Relaxed surfaces of IrCr2O6 (P42/mnm)

Miller indices refer to the conventional cell with roughly a = 4.4 Å, c = 9.0 Å. A slab's termination, or an adsorbate's site, needn't be the most stable one. Unless it was free, the lattice is the bulk crystal's, which may come from another functional.

A (110) slab (16 Cr, 8 Ir and 48 O atoms, net moment 24 μB), relaxed in r2SCAN:
72
Lattice="6.2958 0 0 0 8.9827 0 0 0 26.2503" pbc="T T F"
O 0 0 7.166
O 0 2.979 7.165
O 0 6.004 7.165
Cr 0 1.442 8.26
O 1.932 1.533 8.323
O 4.364 1.533 8.323
Ir 0 4.491 8.271
O 1.964 4.491 8.302
O 4.332 4.491 8.302
O 1.932 7.449 8.323
O 4.364 7.449 8.323
Cr 0 7.541 8.26
Ir 3.148 0 8.503
Cr 3.148 3.007 8.546
Cr 3.148 5.976 8.546
O 0 0 9.568
O 0 2.994 9.592
O 0 5.988 9.592
O 3.148 2.966 10.347
O 3.148 6.016 10.347
O 3.148 0 10.361
Ir 0 0 11.494
O 1.243 1.533 11.524
O 5.052 1.533 11.524
Cr 0 3.004 11.473
O 1.21 4.491 11.536
O 5.085 4.491 11.536
Cr 0 5.978 11.473
O 1.243 7.45 11.524
O 5.052 7.45 11.524
Cr 3.148 1.499 11.623
Ir 3.148 4.491 11.595
Cr 3.148 7.484 11.623
O 3.148 0 12.8
O 3.148 2.964 12.833
O 3.148 6.018 12.833
O 0 2.964 13.417
O 0 6.018 13.417
O 0 0 13.45
Cr 0 1.499 14.627
Cr 0 7.484 14.627
O 1.905 1.533 14.726
O 4.391 1.533 14.726
Ir 0 4.491 14.656
O 1.937 4.491 14.714
O 4.358 4.491 14.714
O 1.905 7.45 14.726
O 4.391 7.45 14.726
Ir 3.148 0 14.756
Cr 3.148 3.004 14.777
Cr 3.148 5.978 14.777
O 0 0 15.889
O 0 2.966 15.903
O 0 6.016 15.903
O 3.148 0 16.682
O 3.148 2.994 16.658
O 3.148 5.988 16.658
Ir 0 0 17.747
Cr 0 3.007 17.705
Cr 0 5.976 17.705
O 1.216 1.533 17.927
O 5.08 1.533 17.927
O 1.184 4.491 17.948
O 5.112 4.491 17.948
O 1.216 7.449 17.927
O 5.08 7.449 17.927
Cr 3.148 1.442 17.99
Ir 3.148 4.491 17.979
Cr 3.148 7.541 17.99
O 3.148 0 19.084
O 3.148 2.979 19.086
O 3.148 6.004 19.086

A (211) slab (24 Cr, 12 Ir and 72 O atoms, net moment 36 μB), relaxed in r2SCAN:
108
Lattice="9.9545 0 0 -3.9818 9.2007 0 0 0 27.0052" pbc="T T F"
O 4.699 7.958 6.803
O 1.276 2.359 7.485
O 3.144 4.969 7.732
O 5.444 3.586 7.839
Cr 2.166 3.667 8.267
Cr 5.023 8.452 8.258
O -3.157 8.478 8.44
O 5.396 0.764 8.48
Ir 4.927 5.291 8.532
O 8.45 0.772 8.705
Ir 2.011 0.926 8.676
O 3.288 2.384 8.789
O 6.815 5.585 9.11
Cr 5.144 2.466 9.231
O 1.324 7.224 9.192
O -0.836 8.63 9.223
O 4.534 7.13 9.319
Cr -2.047 7.15 9.403
O 1.352 4.161 9.731
Cr 1.08 8.867 9.756
O 6.854 2.704 9.851
O -0.855 5.763 9.913
O 4.637 4.184 10.077
Cr 7.912 4.277 10.062
O 1.336 1.255 10.402
O 2.819 8.905 10.517
Ir 7.984 1.276 10.572
O -0.811 2.895 10.574
Ir 0.978 5.95 10.588
O 4.625 1.253 10.735
O -2.607 7.566 11.07
O 2.82 6.016 11.171
Cr 3.964 7.542 11.243
Cr 0.975 2.984 11.282
O 5.167 9.049 11.26
O 0.572 7.671 11.393
O 7.345 4.593 11.744
O 2.809 3.122 11.787
Cr 0.976 0.062 11.913
Cr 3.99 4.644 11.856
O 5.131 6.189 11.903
O 0.575 4.67 12.057
O 7.386 1.7 12.369
O 2.79 0.143 12.487
Ir 3.992 1.702 12.499
O 5.17 3.284 12.543
Ir 6.954 6.336 12.561
O 0.588 1.76 12.69
O 3.4 7.984 12.98
O 5.169 0.303 13.236
Cr 6.958 3.378 13.211
O -1.159 6.465 13.153
Cr 0.003 7.987 13.164
O -3.402 8.085 13.374
O 3.402 4.993 13.631
Cr 6.978 0.499 13.794
O -1.187 3.574 13.769
Cr -0.003 5.091 13.842
O 1.159 6.613 13.852
O 6.554 5.094 14.025
O 3.394 2.117 14.315
Ir 3 6.741 14.444
O 8.766 0.593 14.462
Ir -0.01 2.176 14.506
O 1.191 3.734 14.518
O 6.55 2.177 14.636
O -0.575 8.408 14.948
Cr 3.006 3.815 15.092
O 4.824 6.889 15.102
Cr 5.965 8.433 15.149
O 1.172 0.755 15.218
O 2.609 8.485 15.261
O -0.572 5.407 15.612
Cr 3.007 0.894 15.724
O 4.788 4.029 15.745
Cr 5.99 5.536 15.762
O -2.82 7.062 15.834
O 2.607 5.512 15.936
O -0.643 2.624 16.27
O 4.793 0.982 16.431
Ir 5.952 2.601 16.433
Ir -0.978 7.128 16.417
O 7.135 4.172 16.488
O 2.645 2.622 16.604
Cr 2.043 8.801 16.943
O 5.318 8.894 16.929
O 0.855 7.315 17.092
O 7.082 1.173 17.154
Cr -1.08 4.211 17.249
O -1.352 8.917 17.274
Cr 2.047 5.928 17.602
O 5.421 5.948 17.686
Cr 8.793 1.412 17.775
O 0.836 4.448 17.782
O -1.324 5.854 17.814
O 3.139 7.493 17.895
O 0.694 1.493 18.216
Ir 1.971 2.952 18.329
O 5.486 3.105 18.3
O 8.54 3.114 18.526
Ir 5.028 7.787 18.473
O 3.157 4.6 18.565
Cr 1.816 0.211 18.738
Cr 4.932 4.626 18.747
O 8.492 0.291 19.166
O -3.144 8.109 19.273
O 2.706 1.519 19.52
O 5.255 5.12 20.202

A (111) slab (16 Cr, 8 Ir and 48 O atoms, net moment 22 μB), relaxed in r2SCAN with the first 27 atoms held:
72
Lattice="6.2958 0 0 3.1479 9.5183 0 0 0 26.5929" pbc="T T F"
O 3.148 4.014 11.145
Cr 6.296 0.751 11.319
O 6.296 7.036 11.467
O 1.209 2.156 11.811
Ir 3.148 2.156 11.811
O 5.086 2.156 11.811
O 3.148 6.795 12.155
Cr 6.296 3.562 12.304
O 3.148 0.299 12.477
O 5.052 4.948 12.789
O 7.539 4.948 12.789
Cr 3.148 4.99 12.804
O 6.296 0.08 13.102
Ir 6.296 6.395 13.296
O 3.148 3.192 13.491
Cr 3.148 7.8 13.789
O 5.052 7.842 13.803
O 7.539 7.842 13.803
O 6.296 2.973 14.115
Cr 6.296 9.228 14.289
O 3.148 5.995 14.438
O 1.938 1.115 14.782
O 4.357 1.115 14.782
Ir 6.296 1.115 14.782
O 6.296 5.754 15.126
Cr 3.148 2.521 15.274
O 3.148 8.776 15.448
O 5.904 2.345 7.132
O 1.592 0.923 7.244
O 4.115 0.343 7.735
Cr 6.013 0.602 7.826
Ir 5.537 8.893 7.991
O 6.21 5.08 8.149
Cr 2.978 1.824 8.408
O 3.651 8.372 8.416
O 1.847 3.323 8.721
O 4.205 3.267 8.748
Ir 6.176 3.309 8.713
O 6.342 7.692 9.145
O 6.224 1.432 9.455
Cr 3.099 4.598 9.47
O 8.238 6.027 9.735
O 4.385 5.972 9.783
Cr 6.31 5.972 9.823
O 3.136 1.161 10.122
Ir 3.215 7.475 10.28
O 6.284 4.177 10.495
Cr 6.328 8.818 10.848
O 8.232 8.894 10.764
O 4.427 8.895 10.872
O 1.901 3.891 15.759
O 4.395 3.89 15.759
Cr 6.296 4.02 15.819
O 6.297 8.554 16.098
Ir 3.148 5.301 16.344
O 6.297 2.155 16.485
Cr 6.297 6.681 16.834
O 4.365 6.776 16.872
O 8.227 6.775 16.871
O 3.149 1.793 17.034
Cr 3.149 8.229 17.131
O 6.296 4.957 17.367
O 1.168 0.004 17.848
O 5.131 0.002 17.85
Ir 6.297 9.477 17.868
O 3.149 4.438 18.063
Cr 6.298 1.65 18.182
O 6.296 7.709 18.421
Cr 3.15 2.739 18.577
O 1.306 2.507 18.822
O 4.994 2.507 18.822
O 3.149 0.908 19.453

A (210) slab (24 Cr, 12 Ir and 72 O atoms, net moment 36 μB), relaxed in r2SCAN with the first 48 atoms held:
108
Lattice="8.9827 0 0 0 9.9545 0 0 0 26.8426" pbc="T T F"
O 1.533 2.802 11.142
O 7.45 2.802 11.142
O 4.491 2.834 11.153
O 0 7.351 11.383
O 2.958 7.361 11.351
O 6.024 7.361 11.351
Ir 0 3.982 11.535
Cr 3.002 3.982 11.535
Cr 5.98 3.982 11.535
O 0 0.613 11.687
O 2.958 0.602 11.719
O 6.024 0.602 11.719
O 4.491 5.129 11.917
O 1.533 5.161 11.928
O 7.45 5.161 11.928
Cr 1.489 6.968 12.53
Ir 4.491 6.968 12.53
Cr 7.494 6.968 12.53
O 1.533 8.775 13.133
O 4.491 8.807 13.143
O 7.45 8.775 13.133
O 2.958 3.38 13.342
O 6.024 3.38 13.342
O 0 3.369 13.374
Ir 0 0 13.526
Cr 3.002 0 13.526
Cr 5.98 0 13.526
O 0 6.586 13.678
O 2.958 6.575 13.71
O 6.024 6.575 13.71
O 4.491 1.147 13.908
O 1.533 1.18 13.919
O 7.45 1.18 13.919
Cr 1.489 2.986 14.521
Ir 4.491 2.986 14.521
Cr 7.494 2.986 14.521
O 1.533 4.793 15.124
O 4.491 4.825 15.134
O 7.45 4.793 15.124
O 2.958 9.352 15.333
O 6.024 9.352 15.333
O 0 9.342 15.365
Ir 0 5.973 15.517
Cr 3.002 5.973 15.517
Cr 5.98 5.973 15.517
O 0 2.604 15.669
O 2.958 2.593 15.701
O 6.024 2.593 15.701
O 1.563 0.993 7.004
O 7.42 0.993 7.004
O 4.491 0.973 7.057
O 0 5.394 7.441
O 2.982 5.379 7.413
O 6.001 5.379 7.413
Cr 3.029 1.877 7.639
Cr 5.953 1.877 7.639
Ir 0 1.977 7.577
O 1.556 3.187 7.842
O 4.491 3.161 7.82
O 7.427 3.187 7.842
Cr 1.454 4.998 8.44
Cr 7.529 4.998 8.44
Ir 4.491 5.003 8.456
O 1.533 6.837 9.08
O 7.449 6.837 9.08
O 4.491 6.876 9.073
O 0 1.405 9.363
O 2.972 1.368 9.35
O 6.01 1.368 9.35
Ir 0 7.939 9.606
Cr 3.007 7.927 9.644
Cr 5.976 7.927 9.644
O 0 4.583 9.69
O 2.992 4.596 9.716
O 5.991 4.596 9.716
O 1.539 9.15 9.854
O 4.491 9.126 9.856
O 7.444 9.15 9.854
Cr 1.49 0.999 10.559
Ir 4.491 1 10.551
Cr 7.493 0.999 10.559
O 1.521 7.147 15.907
O 4.491 7.111 15.898
O 7.462 7.147 15.907
Cr 1.441 8.891 16.578
Ir 4.491 8.928 16.562
Cr 7.542 8.891 16.578
O 1.532 0.8 17.191
O 4.491 0.834 17.231
O 7.45 0.8 17.191
O 0 5.368 17.348
O 2.933 5.377 17.327
O 6.05 5.377 17.327
Cr 3.003 1.995 17.41
Cr 5.979 1.995 17.41
Ir 0 1.99 17.451
O 0 8.588 17.645
O 2.982 8.581 17.63
O 6 8.581 17.63
O 1.532 3.081 18.089
O 4.491 3.082 18.098
O 7.451 3.081 18.089
Ir 4.491 4.956 18.496
Cr 1.468 4.844 18.565
Cr 7.515 4.844 18.565
O 0 4.872 19.61
O 2.929 4.896 19.624
O 6.054 4.896 19.624
